Relaxed structures from a DFT study of F on O's site in amorphous In-Ga-Zn oxide (In:Ga:Zn = 2:2:1)

They can include metastable forms and reference structures, such as a clean host or a free molecule. Learned potentials proposed many of the starting structures, and made any amorphous part.

A periodic cell (Ga28In28O98Zn14), relaxed in HSE06:
168
Lattice="12.8194 0 0 0 12.8194 0 0 0 12.8194" pbc="T T T"
Zn 3.603 11.851 0.14
O 5.202 2.631 0.398
Ga 11.841 5.133 0.516
O 11.094 1.613 0.64
O 0.343 6.442 0.634
In 0.143 0.382 0.802
O 10.508 6.414 0.806
O 12.201 9.261 0.824
O 3.408 9.943 0.755
O 5.348 12.649 0.787
In 1.32 9.955 0.94
O 7.798 7.7 0.955
O 7.892 4.212 1.128
Zn 8.946 9.399 1.118
O 2.482 4.05 1.206
Ga 6.545 11.305 1.232
In 2.393 6.192 1.344
O 11.226 11.771 1.417
O 1.937 12.013 1.509
Ga 11.595 7.708 1.612
In 9.449 0.159 1.65
In 8.689 5.952 1.798
O 3.22 1.585 1.9
O 8.272 11.239 1.956
Ga 5.152 1.28 2.115
O 7.011 1.44 2.064
O 11.721 4.218 2.072
O 2.035 8.308 2.214
O 4.81 7.622 2.311
O 5.747 10.126 2.301
Ga 11.419 2.424 2.401
Zn 6.6 8.332 2.432
Ga 4.021 9.268 2.379
O 10.233 8.798 2.482
O 0.142 1.398 2.601
Ga 3.134 3.456 2.831
Ga 2.685 0.082 2.923
In 7.115 3.353 2.886
O 9.846 1.551 3.033
Zn 11.272 10.504 2.953
O 3.263 5.465 3.2
O 4.986 2.955 3.314
O 6.92 5.587 3.349
O 12.354 7.213 3.277
O 4.479 0.043 3.502
O 9.67 5.995 3.605
Zn 5.107 6.211 3.605
Ga 0.9 8.393 3.685
O 0.243 10.112 3.796
Zn 8.123 10.734 3.917
In 11.802 5.175 3.99
O 7.725 8.811 3.963
O 3.735 10.036 4.12
O 11.597 2.945 4.336
O 2.477 2.594 4.371
In 9.683 7.967 4.354
O 9.995 10.961 4.368
O 8.338 3.651 4.534
O 1.774 12.668 4.465
In 0.416 1.519 4.686
Ga 2.416 6.041 4.772
O 6.77 11.748 4.782
O 0.92 5.033 4.88
Ga 7.991 5.462 4.941
Ga 4.953 11.334 4.915
In 9.733 2.227 4.995
O 2.107 7.842 4.965
In 4.508 1.763 5.069
Ga 0.737 11.312 5.151
O 5.116 7.311 5.264
O 12.174 12.563 5.389
Ga 3.861 8.698 5.481
O 6.568 1.769 5.615
O 8.458 6.993 5.84
Ga 10.518 11.918 5.822
O 3.519 5.19 5.937
O 11.049 5.358 5.879
O 10.912 8.492 5.937
In 6.89 8.426 5.955
Ga 7.241 0.131 6.058
O 9.185 0.415 6.086
O 4.493 12.716 6.073
In 2.033 3.691 6.223
O 6.695 4.932 6.254
O 5.224 9.839 6.26
O 0.267 2.569 6.551
O 1.31 10.353 6.622
Zn 7.223 3.215 6.675
O 8.202 9.864 6.784
O 3.585 2.371 6.939
O 9.825 2.986 6.937
Zn 11.599 3.814 6.881
In 5.079 5.867 7.112
In 11.185 6.831 7.217
O 3.289 8.262 7.225
Ga 9.89 9.383 7.225
O 1.786 0.2 7.394
O 10.847 10.957 7.377
Ga 1.531 8.685 7.511
Ga 3.642 0.49 7.569
O 0.425 7.263 7.717
O 6.981 12.566 7.816
O 6.288 7.487 7.887
Zn 0.406 1.381 8.095
O 1.949 4.484 8.141
Ga 1.817 11.376 8.248
In 9.615 1.567 8.341
O 9.861 7.951 8.45
Zn 7.66 10.828 8.378
O 7.445 2.568 8.505
O 11.829 5.092 8.503
In 4.799 8.982 8.47
O 11.467 0.773 8.644
Ga 0.799 5.732 8.702
O 3.634 11.707 8.694
O 4.744 4.863 8.94
In 3.475 3.173 9.008
Zn 7.86 7.031 8.979
O 4.628 1.292 9.057
O 1.649 9.658 9.075
Ga 6.731 0.948 9.199
O 6.225 10.088 9.42
In 11.236 11.671 9.36
O 8.667 5.316 9.538
O 1.432 2.216 9.575
O 9.248 10.573 9.58
O 0.725 11.933 9.745
O 8.614 0.581 9.855
Ga 8.046 3.655 9.91
O 4.019 7.767 9.973
O 9.878 3.043 10.167
In 10.667 5.17 10.254
Ga 4.319 12.511 10.263
O 1.123 5.746 10.488
In 10.019 8.66 10.549
O 11.768 9.952 10.525
Ga 0.766 10.223 10.641
O 6.129 0.075 10.73
Zn 1.426 0.629 10.771
In 4.174 5.79 10.753
O 8.094 7.843 10.755
O 11.304 7.041 10.887
In 0.968 3.686 11.022
O 3.163 3.795 11.071
Ga 5.943 10.187 11.198
O 4.206 10.843 11.241
In 8.732 11.717 11.248
O 7.122 2.96 11.272
O 10.809 12.405 11.37
O 3.247 0.492 11.586
In 10.181 1.614 11.61
Zn 0.352 7.205 11.566
O 11.851 4.187 11.768
O 6.063 5.81 11.778
In 3.55 8.645 11.805
O 1.434 8.903 11.762
Ga 6.922 7.399 12.082
O 5.635 8.672 12.168
O 1.041 1.861 12.305
O 9.765 9.972 12.312
O 7.165 10.896 12.335
O 0.414 11.392 12.346
In 6.607 1.273 12.441
O 3.263 6.678 12.424
Ga 11.429 10.782 12.547
O 8.575 0.592 12.622
In 3.147 2.432 12.734
Zn 6.428 4.175 12.658

A periodic cell (FGa28In28O97Zn14, charge -1), relaxed in r2SCAN:
168
Lattice="12.8194 0 0 0 12.8194 0 0 0 12.8194" pbc="T T T"
Zn 3.55 11.895 0.146
O 5.292 2.603 0.469
Ga 11.738 5.106 0.595
O 0.296 6.389 0.673
O 12.212 9.209 0.748
O 5.348 12.682 0.743
O 10.463 6.445 0.832
O 3.406 9.973 0.753
In 0.021 0.284 0.941
O 10.733 1.716 0.94
In 1.317 9.926 0.907
O 7.808 7.789 0.978
O 7.927 4.211 1.141
Zn 8.965 9.473 1.142
O 2.547 4.109 1.221
Ga 6.53 11.318 1.217
In 2.402 6.231 1.342
O 11.257 11.748 1.358
O 1.891 12.034 1.506
Ga 11.591 7.715 1.619
In 9.122 0.448 1.678
O 3.221 1.632 1.845
In 8.648 6.005 1.823
O 8.268 11.304 1.94
Ga 5.194 1.304 2.054
O 7.118 1.417 2.164
O 11.667 4.21 2.171
O 2.036 8.301 2.222
O 4.826 7.654 2.276
O 5.724 10.183 2.334
Zn 6.605 8.392 2.45
Ga 4.008 9.289 2.371
O 10.266 8.856 2.474
O 0.183 1.478 2.618
Ga 11.36 2.395 2.57
Ga 3.143 3.462 2.835
Ga 2.679 0.148 2.89
In 7.119 3.403 2.915
Zn 11.258 10.591 2.925
O 3.28 5.496 3.241
O 5.021 2.964 3.294
O 6.948 5.635 3.342
O 12.336 7.233 3.309
O 4.492 0.064 3.439
O 10.005 1.188 3.353
O 9.676 6.091 3.633
Zn 5.123 6.237 3.563
Ga 0.892 8.407 3.698
O 0.244 10.133 3.765
O 7.752 8.878 3.94
Zn 8.163 10.799 3.884
In 11.77 5.196 4.05
O 3.692 10.059 4.098
O 2.498 2.606 4.382
O 11.583 2.941 4.444
O 8.488 3.712 4.432
In 9.752 8.09 4.387
O 10.026 10.823 4.435
O 1.782 12.67 4.442
In 0.424 1.511 4.724
O 6.779 11.793 4.709
Ga 2.409 6.051 4.801
Ga 4.957 11.366 4.83
Ga 8.119 5.519 4.918
In 4.576 1.789 5.048
O 0.901 5.049 4.952
O 2.089 7.862 5.001
In 9.68 2.18 5.101
Ga 0.763 11.295 5.142
O 5.15 7.353 5.209
O 12.193 12.539 5.431
Ga 3.877 8.73 5.46
O 6.668 1.806 5.589
O 8.492 7.077 5.842
Ga 10.528 11.869 5.847
O 10.963 5.308 5.931
In 6.938 8.524 5.935
Ga 7.247 0.115 6.043
O 3.508 5.221 5.99
O 11.013 8.461 6.008
O 4.457 12.733 6
O 9.181 0.33 6.217
O 6.777 4.939 6.164
O 5.236 9.893 6.204
In 2.047 3.689 6.266
O 0.277 2.552 6.613
O 1.356 10.276 6.583
Zn 7.278 3.257 6.728
O 8.276 9.932 6.789
O 3.647 2.38 6.912
Zn 11.562 3.756 6.909
O 9.749 2.974 7.019
In 5.173 5.97 6.998
O 3.368 8.227 7.206
O 1.773 0.155 7.334
In 11.251 6.777 7.276
Ga 9.928 9.345 7.276
O 10.938 10.9 7.381
Ga 3.621 0.473 7.518
Ga 1.584 8.568 7.484
O 6.734 12.452 7.708
O 0.52 7.114 7.765
O 6.362 7.578 7.846
Zn 0.346 1.228 8.032
Ga 1.817 11.294 8.187
O 2.022 4.331 8.254
In 9.574 1.502 8.416
Zn 7.722 10.898 8.403
O 7.374 2.493 8.501
O 11.854 4.989 8.532
O 9.87 7.886 8.467
In 4.839 9.04 8.46
O 3.615 11.672 8.649
O 11.458 0.755 8.703
O 5.007 4.986 8.819
Ga 0.837 5.57 8.813
In 3.799 3.283 8.921
Zn 7.884 7.003 8.949
O 4.571 1.259 9.018
O 1.707 9.563 9.043
Ga 6.626 0.829 9.103
O 6.261 10.136 9.427
In 11.245 11.6 9.358
O 8.66 5.25 9.479
O 8.431 0.316 9.646
F 1.392 2.005 9.614
O 9.29 10.502 9.574
O 0.675 11.812 9.629
Ga 8.011 3.6 9.893
O 4.095 7.78 9.957
O 9.813 2.905 10.182
In 10.637 5.083 10.268
Ga 4.161 12.535 10.253
O 11.784 9.853 10.527
O 1.069 5.613 10.604
In 10.022 8.605 10.572
Ga 0.786 10.092 10.598
O 5.987 0.029 10.687
In 4.358 5.821 10.721
O 8.099 7.807 10.733
Zn 1.17 0.349 10.939
O 3.69 3.817 10.931
O 11.297 6.96 10.891
O 6.937 3.027 11.19
Ga 5.905 10.304 11.184
O 4.122 10.87 11.235
In 8.777 11.739 11.254
O 10.82 12.35 11.361
In 0.959 3.613 11.462
O 3.052 0.517 11.59
Zn 0.327 7.134 11.592
In 10.679 1.706 11.704
O 1.454 8.786 11.746
In 3.573 8.627 11.8
O 11.628 4.077 11.89
O 6.152 5.873 11.866
O 0.003 1.44 11.994
Ga 6.95 7.494 12.107
O 5.65 8.765 12.172
O 0.498 11.296 12.239
In 6.602 1.269 12.277
O 9.761 9.948 12.307
O 7.163 10.948 12.326
O 3.324 6.654 12.417
O 8.569 0.675 12.484
Ga 11.45 10.746 12.496
In 3.264 2.598 12.627
Zn 6.473 4.199 12.675

A periodic cell (FGa28In28O97Zn14, charge -1), relaxed in HSE06:
168
Lattice="12.8194 0 0 0 12.8194 0 0 0 12.8194" pbc="T T T"
Zn 3.552 11.893 0.132
O 5.273 2.588 0.447
Ga 11.761 5.11 0.614
O 0.323 6.381 0.666
O 12.223 9.197 0.747
O 3.41 9.945 0.735
O 5.357 12.69 0.743
O 10.482 6.438 0.856
In 1.333 9.871 0.878
In 0.132 0.201 0.992
O 10.465 1.926 0.968
O 7.819 7.791 0.967
Zn 8.983 9.488 1.146
O 2.608 4.131 1.24
O 7.877 4.258 1.169
Ga 6.541 11.324 1.188
In 2.412 6.231 1.346
O 11.327 11.751 1.35
O 1.952 11.999 1.534
Ga 11.597 7.72 1.633
In 8.996 0.552 1.716
O 3.211 1.635 1.845
In 8.655 6.017 1.821
O 8.264 11.338 1.93
Ga 5.176 1.328 2.036
O 7.082 1.47 2.217
O 11.735 4.215 2.185
O 2.039 8.301 2.225
O 4.834 7.665 2.288
O 5.735 10.18 2.29
Zn 6.614 8.399 2.438
Ga 4.025 9.3 2.361
Ga 11.324 2.396 2.542
O 10.276 8.863 2.482
O 0.126 1.469 2.597
Ga 3.145 3.465 2.849
Ga 2.717 0.15 2.91
In 7.085 3.453 2.931
Zn 11.26 10.615 2.936
O 5.006 2.982 3.309
O 3.262 5.517 3.259
O 12.356 7.229 3.305
O 4.514 0.097 3.448
O 10.02 1.121 3.372
O 6.941 5.65 3.363
O 9.675 6.094 3.622
Zn 5.109 6.25 3.569
Ga 0.9 8.413 3.7
O 0.245 10.13 3.787
O 7.758 8.885 3.935
Zn 8.171 10.809 3.869
In 11.789 5.192 4.049
O 3.726 10.062 4.094
O 2.478 2.608 4.375
O 11.552 2.935 4.42
O 8.491 3.704 4.415
In 9.744 8.084 4.377
O 10.028 10.824 4.446
O 1.753 12.684 4.419
In 0.395 1.516 4.694
O 6.786 11.794 4.714
Ga 2.405 6.058 4.824
Ga 8.131 5.514 4.91
Ga 4.977 11.354 4.865
In 4.601 1.781 5.046
O 0.901 5.058 4.981
O 2.101 7.871 4.998
In 9.671 2.161 5.078
Ga 0.76 11.304 5.148
O 5.151 7.347 5.227
O 12.192 12.541 5.437
Ga 3.888 8.733 5.46
O 6.672 1.805 5.615
O 8.487 7.078 5.82
O 10.971 5.322 5.919
In 6.945 8.516 5.924
Ga 10.533 11.866 5.857
Ga 7.263 0.116 6.041
O 3.502 5.226 6.009
O 11.005 8.437 5.99
O 4.438 12.73 5.997
O 9.181 0.323 6.206
O 6.817 4.917 6.173
O 5.263 9.877 6.188
In 2.052 3.673 6.255
O 0.262 2.562 6.573
O 1.345 10.301 6.599
Zn 7.356 3.243 6.743
O 8.274 9.897 6.805
O 3.666 2.389 6.886
Zn 11.531 3.756 6.891
O 9.72 2.942 7.006
In 5.21 5.939 6.963
O 3.369 8.276 7.207
In 11.296 6.78 7.261
Ga 9.931 9.318 7.258
O 1.765 0.187 7.35
O 10.925 10.871 7.378
Ga 3.613 0.492 7.513
Ga 1.59 8.595 7.501
O 6.746 12.451 7.701
O 0.552 7.114 7.765
O 6.391 7.541 7.836
Zn 0.297 1.232 7.988
O 2.032 4.285 8.25
Ga 1.799 11.326 8.201
In 9.565 1.484 8.431
Zn 7.713 10.88 8.402
O 7.39 2.491 8.533
O 11.866 4.995 8.515
O 9.909 7.871 8.458
In 4.877 8.947 8.469
O 11.412 0.677 8.596
O 3.583 11.723 8.659
O 5.012 5.022 8.794
Ga 0.86 5.545 8.793
In 3.856 3.315 8.893
Zn 7.934 6.972 8.946
O 4.57 1.289 9.001
O 1.69 9.591 9.047
Ga 6.621 0.822 9.091
O 6.231 10.125 9.407
In 11.228 11.578 9.352
O 8.715 5.216 9.509
O 9.285 10.495 9.589
O 0.652 11.827 9.643
O 8.414 0.303 9.653
F 1.095 2.05 9.674
Ga 8.075 3.565 9.925
O 4.07 7.749 9.957
O 9.86 2.852 10.204
In 10.685 5.09 10.268
Ga 4.128 12.553 10.251
O 11.783 9.865 10.54
O 1.058 5.591 10.581
In 10.034 8.609 10.571
Ga 0.784 10.104 10.603
O 5.952 0.035 10.665
In 4.378 5.814 10.728
O 8.128 7.791 10.725
O 3.808 3.806 10.907
O 11.299 6.968 10.895
Zn 1.11 0.382 10.959
O 7.001 3.023 11.226
Ga 5.883 10.312 11.162
O 4.113 10.88 11.233
In 8.775 11.73 11.261
O 10.805 12.353 11.352
In 0.938 3.61 11.477
O 3.015 0.523 11.571
Zn 0.339 7.115 11.584
O 1.465 8.777 11.725
In 10.655 1.674 11.778
In 3.578 8.607 11.795
O 11.652 4.107 11.894
O 6.164 5.883 11.855
O 12.757 1.385 12.121
Ga 6.967 7.499 12.09
O 5.652 8.751 12.114
In 6.563 1.264 12.237
O 0.525 11.272 12.248
O 9.775 9.953 12.31
O 7.151 10.931 12.299
O 3.335 6.648 12.425
O 8.497 0.622 12.506
Ga 11.46 10.757 12.501
In 3.239 2.646 12.606
Zn 6.467 4.202 12.667
